Relaxed structures: Pbcn W2C(010) on Fm-3m Au(111)

3 cells of W2C(010) on 10 of Au(111), with [001] along [1-21]; the film is strained by +3.0% and −3.0% in the plane and −0.3% along its normal. The learned potential PET-MAD placed the film on the substrate, for up to three pairs of terminations. DFT then relaxed up to 6 Å on each side of the interface, with the rest of the substrate held and the rest of the film rigid, and the same atoms of each slab alone.

The interface (50 Au, 24 C and 48 W atoms), relaxed in r2SCAN+rVV10:
122
Lattice="0 5.0357 0 -14.5368 0 0 0 0 35.84" pbc="T T F"
Au -14.535 1.676 6.675
Au -11.628 1.676 6.675
Au -8.721 1.676 6.675
Au -5.813 1.676 6.675
Au -2.906 1.676 6.675
Au -13.082 4.194 6.675
Au -10.174 4.194 6.675
Au -7.267 4.194 6.675
Au -4.36 4.194 6.675
Au -1.452 4.194 6.675
Au -13.083 2.514 9.103
Au -10.176 2.514 9.103
Au -7.268 2.514 9.103
Au -4.361 2.514 9.103
Au -1.454 2.514 9.103
Au -11.629 5.032 9.103
Au -8.722 5.032 9.103
Au -5.814 5.032 9.103
Au -2.907 5.032 9.103
Au 0 5.032 9.103
Au -13.083 0.839 11.474
Au -10.176 0.839 11.474
Au -7.268 0.839 11.474
Au -4.361 0.839 11.474
Au -1.454 0.839 11.474
Au -11.629 3.357 11.474
Au -8.722 3.357 11.474
Au -5.815 3.357 11.474
Au -2.907 3.357 11.474
Au 0 3.357 11.474
Au -0.005 1.639 13.807
Au -11.617 1.679 13.779
Au -8.746 1.666 13.822
Au -5.821 1.672 13.832
Au -13.122 4.23 13.837
Au -4.36 4.232 13.797
Au -2.888 1.69 13.87
Au -10.178 4.193 13.867
Au -7.243 4.221 13.863
Au -1.435 4.171 13.966
Au -13.023 2.495 16.045
Au -7.328 2.467 16.124
Au -4.429 2.649 16.137
Au -11.659 0.05 16.216
Au -8.762 4.995 16.247
Au -2.963 5.001 16.198
Au -1.27 2.089 16.295
Au -10.23 2.546 16.284
Au -5.802 0.105 16.516
Au -0.194 4.563 16.898
C -12.751 0.086 18.337
C -8.056 0.041 18.397
C -3.176 5.035 18.437
W -4.272 1.632 18.537
W -13.934 1.728 18.496
W -9.018 1.755 18.516
W -11.778 3.392 18.466
W -2.149 3.354 18.528
W -6.907 3.454 18.539
C -10.427 2.565 19.846
C -5.589 2.547 19.889
C -0.751 2.542 19.867
W -14.082 4.265 19.866
W -11.657 0.884 19.983
W -6.801 0.881 19.971
W -1.987 0.872 20.002
W -9.193 4.243 20.009
W -4.37 4.198 20.014
W -14.009 1.714 21.394
W -9.195 1.729 21.427
W -11.685 3.403 21.397
W -6.849 3.401 21.437
W -1.978 3.392 21.433
C -10.441 0.046 21.474
C -5.598 0.035 21.483
C -0.71 0.032 21.452
W -4.338 1.703 21.451
W -11.625 0.892 22.967
W -6.777 0.894 22.973
W -1.921 0.875 22.958
C -12.855 2.56 22.975
C -8.019 2.561 22.99
C -3.154 2.553 22.989
W -14.083 4.226 22.96
W -9.251 4.236 22.968
W -4.401 4.22 22.974
C -12.855 0.04 24.445
C -8.009 0.04 24.445
C -3.164 0.04 24.445
W -14.106 1.722 24.486
W -9.26 1.722 24.486
W -4.415 1.722 24.486
W -11.604 3.392 24.486
W -6.758 3.392 24.486
W -1.913 3.392 24.486
W -11.675 0.871 25.984
W -6.83 0.871 25.984
W -1.984 0.871 25.984
C -10.433 2.559 26.007
C -5.587 2.559 26.007
C -0.742 2.559 26.007
W -14.033 4.245 25.985
W -9.188 4.245 25.985
W -4.342 4.245 25.985
C -10.433 0.04 27.512
C -5.587 0.04 27.512
C -0.742 0.04 27.512
W -14.036 1.712 27.499
W -9.191 1.712 27.499
W -4.345 1.712 27.499
W -11.67 3.398 27.503
W -6.824 3.398 27.503
W -1.978 3.398 27.503
W -11.831 0.896 28.845
W -6.986 0.896 28.845
W -2.14 0.896 28.845
W -13.883 4.213 28.845
W -9.037 4.213 28.845
W -4.192 4.213 28.845
C -12.856 2.557 29.136
C -8.011 2.557 29.136
C -3.165 2.557 29.136

The strained slab of Pbcn W2C(010) alone (24 C and 48 W atoms), relaxed in r2SCAN+rVV10:
72
Lattice="0 5.0357 0 -14.5368 0 0 0 0 24" pbc="T T F"
C -12.853 0.055 6.537
C -8.007 0.056 6.537
C -3.162 0.055 6.537
W -13.831 1.738 6.838
W -8.986 1.738 6.838
W -4.139 1.738 6.838
W -11.871 3.411 6.838
W -7.027 3.411 6.838
W -2.179 3.41 6.838
C -10.429 2.575 8.139
C -5.583 2.575 8.137
C -0.737 2.575 8.138
W -11.685 0.909 8.252
W -6.84 0.909 8.253
W -1.994 0.909 8.252
W -14.017 4.24 8.254
W -9.172 4.24 8.254
W -4.326 4.24 8.255
C -10.429 0.057 9.721
C -5.583 0.057 9.721
C -0.738 0.057 9.721
W -14.041 1.734 9.707
W -9.195 1.734 9.707
W -4.349 1.734 9.707
W -11.663 3.415 9.707
W -6.817 3.415 9.707
W -1.972 3.415 9.707
W -11.616 0.901 11.235
W -6.771 0.901 11.235
W -1.925 0.901 11.235
W -14.086 4.247 11.235
W -9.241 4.247 11.235
W -4.395 4.247 11.235
C -12.851 2.574 11.263
C -8.006 2.574 11.263
C -3.16 2.574 11.263
C -12.852 0.057 12.721
C -8.006 0.057 12.721
C -3.161 0.057 12.721
W -14.103 1.739 12.763
W -9.257 1.739 12.763
W -4.412 1.739 12.763
W -11.601 3.41 12.763
W -6.755 3.41 12.763
W -1.91 3.41 12.763
W -11.672 0.889 14.261
W -6.827 0.889 14.261
W -1.981 0.889 14.261
C -10.43 2.576 14.283
C -5.584 2.576 14.283
C -0.738 2.576 14.283
W -14.03 4.262 14.262
W -9.185 4.262 14.262
W -4.339 4.262 14.262
C -10.43 0.058 15.788
C -5.584 0.058 15.788
C -0.738 0.058 15.788
W -14.033 1.729 15.775
W -9.188 1.729 15.775
W -4.342 1.729 15.775
W -11.666 3.415 15.779
W -6.821 3.415 15.779
W -1.975 3.415 15.779
W -11.828 0.913 17.121
W -6.982 0.913 17.121
W -2.137 0.913 17.121
W -13.88 4.231 17.121
W -9.034 4.231 17.121
W -4.188 4.231 17.121
C -12.853 2.574 17.412
C -8.008 2.574 17.412
C -3.162 2.574 17.412

The interface (50 Au, 24 C and 48 W atoms), relaxed in r2SCAN+rVV10:
122
Lattice="0 5.0357 0 -14.5368 0 0 0 0 35.84" pbc="T T F"
Au -14.535 1.676 6.702
Au -11.628 1.676 6.702
Au -8.721 1.676 6.702
Au -5.813 1.676 6.702
Au -2.906 1.676 6.702
Au -13.082 4.194 6.702
Au -10.174 4.194 6.702
Au -7.267 4.194 6.702
Au -4.36 4.194 6.702
Au -1.452 4.194 6.702
Au -13.083 2.514 9.13
Au -10.176 2.514 9.13
Au -7.268 2.514 9.13
Au -4.361 2.514 9.13
Au -1.454 2.514 9.13
Au -11.629 5.032 9.13
Au -8.722 5.032 9.13
Au -5.814 5.032 9.13
Au -2.907 5.032 9.13
Au 0 5.032 9.13
Au -13.083 0.839 11.501
Au -10.176 0.839 11.501
Au -7.268 0.839 11.501
Au -4.361 0.839 11.501
Au -1.454 0.839 11.501
Au -11.629 3.357 11.501
Au -8.722 3.357 11.501
Au -5.815 3.357 11.501
Au -2.907 3.357 11.501
Au 0 3.357 11.501
Au -14.518 1.667 13.844
Au -13.085 4.153 13.848
Au -7.255 4.223 13.84
Au -1.458 4.193 13.842
Au -11.606 1.655 13.876
Au -8.712 1.715 13.85
Au -5.83 1.702 13.87
Au -2.9 1.675 13.896
Au -10.152 4.223 13.928
Au -4.341 4.195 13.853
Au -10.18 2.505 16.224
Au -4.359 2.472 16.241
Au -1.434 2.534 16.233
Au -5.736 5.023 16.206
Au -0.045 5.014 16.205
Au -8.594 0.171 16.286
Au -13.027 2.364 16.303
Au -7.309 2.671 16.308
Au -11.736 4.856 16.284
Au -2.897 5.009 16.305
C -10.163 2.497 18.413
C -5.274 2.498 18.371
C -0.511 2.502 18.37
W -1.745 0.929 18.58
W -11.454 0.989 18.624
W -6.623 1 18.571
W -13.702 4.001 18.581
W -8.868 4 18.612
W -4.034 4.067 18.592
W -13.706 1.632 19.902
W -4.028 1.645 19.922
W -6.616 3.368 19.902
W -1.756 3.351 19.925
C -10.157 5.015 19.869
C -5.331 5.028 19.855
C -0.46 5.008 19.858
W -8.883 1.62 19.956
W -11.436 3.376 19.958
W -11.325 0.809 21.495
W -6.477 0.804 21.468
W -1.618 0.808 21.482
C -12.593 2.495 21.478
C -7.728 2.502 21.477
C -2.894 2.498 21.473
W -13.845 4.193 21.47
W -8.995 4.187 21.494
W -4.168 4.192 21.481
C -12.594 5.017 22.939
C -7.729 5.016 22.939
C -2.893 5.017 22.933
W -13.833 1.673 22.972
W -8.98 1.673 22.982
W -4.138 1.672 22.97
W -11.343 3.325 22.983
W -6.489 3.325 22.971
W -1.65 3.325 22.971
W -11.417 0.806 24.49
W -6.572 0.806 24.49
W -1.726 0.806 24.49
C -10.162 2.499 24.513
C -5.316 2.499 24.513
C -0.471 2.499 24.513
W -13.749 4.19 24.492
W -8.904 4.19 24.492
W -4.058 4.19 24.492
W -13.75 1.676 25.976
W -8.904 1.676 25.976
W -4.059 1.676 25.976
W -11.42 3.32 25.976
W -6.574 3.32 25.976
W -1.729 3.32 25.976
C -10.162 5.016 25.969
C -5.316 5.016 25.969
C -0.471 5.016 25.969
W -11.285 0.839 27.551
W -6.439 0.839 27.551
W -1.593 0.839 27.551
C -12.586 2.496 27.562
C -7.74 2.496 27.562
C -2.895 2.496 27.562
W -13.886 4.155 27.553
W -9.041 4.155 27.553
W -4.195 4.155 27.553
W -13.893 1.503 28.777
W -9.048 1.503 28.777
W -4.202 1.503 28.777
W -11.287 3.495 28.778
W -6.441 3.495 28.778
W -1.596 3.495 28.778
C -12.586 5.019 29.132
C -7.74 5.019 29.132
C -2.895 5.019 29.132

The strained slab of Pbcn W2C(010) alone (24 C and 48 W atoms), relaxed in r2SCAN+rVV10:
72
Lattice="0 5.0357 0 -14.5368 0 0 0 0 24" pbc="T T F"
C -10.161 2.501 6.603
C -5.315 2.501 6.602
C -0.47 2.501 6.603
W -11.456 0.977 6.956
W -6.61 0.977 6.956
W -1.765 0.977 6.956
W -13.711 4.026 6.956
W -8.865 4.026 6.956
W -4.02 4.026 6.956
W -13.706 1.643 8.153
W -8.861 1.643 8.153
W -4.015 1.643 8.153
W -11.46 3.36 8.152
W -6.615 3.36 8.152
W -1.769 3.36 8.152
C -10.161 5.019 8.162
C -5.315 5.019 8.162
C -0.469 5.019 8.162
C -12.583 2.501 9.727
C -7.738 2.501 9.727
C -2.892 2.501 9.727
W -11.306 0.81 9.764
W -6.46 0.81 9.764
W -1.615 0.81 9.764
W -13.861 4.193 9.764
W -9.015 4.193 9.764
W -4.169 4.193 9.764
C -12.584 5.019 11.208
C -7.738 5.019 11.208
C -2.892 5.019 11.208
W -13.82 1.685 11.253
W -8.975 1.685 11.253
W -4.129 1.685 11.253
W -11.346 3.318 11.252
W -6.5 3.318 11.253
W -1.655 3.318 11.253
W -11.416 0.809 12.763
W -6.571 0.809 12.763
W -1.725 0.809 12.763
C -10.161 2.502 12.786
C -5.315 2.502 12.786
C -0.47 2.502 12.786
W -13.748 4.193 12.766
W -8.903 4.193 12.766
W -4.057 4.193 12.766
W -13.749 1.679 14.249
W -8.903 1.679 14.249
W -4.058 1.679 14.249
W -11.419 3.323 14.249
W -6.574 3.323 14.249
W -1.728 3.323 14.249
C -10.161 5.019 14.242
C -5.315 5.019 14.242
C -0.47 5.019 14.242
W -11.284 0.842 15.825
W -6.438 0.842 15.825
W -1.593 0.842 15.825
C -12.585 2.499 15.835
C -7.74 2.499 15.835
C -2.894 2.499 15.835
W -13.885 4.158 15.826
W -9.04 4.158 15.826
W -4.194 4.158 15.826
W -13.892 1.506 17.05
W -9.047 1.506 17.05
W -4.201 1.506 17.05
W -11.286 3.498 17.052
W -6.441 3.498 17.052
W -1.595 3.498 17.052
C -12.585 5.022 17.406
C -7.739 5.022 17.406
C -2.894 5.022 17.406
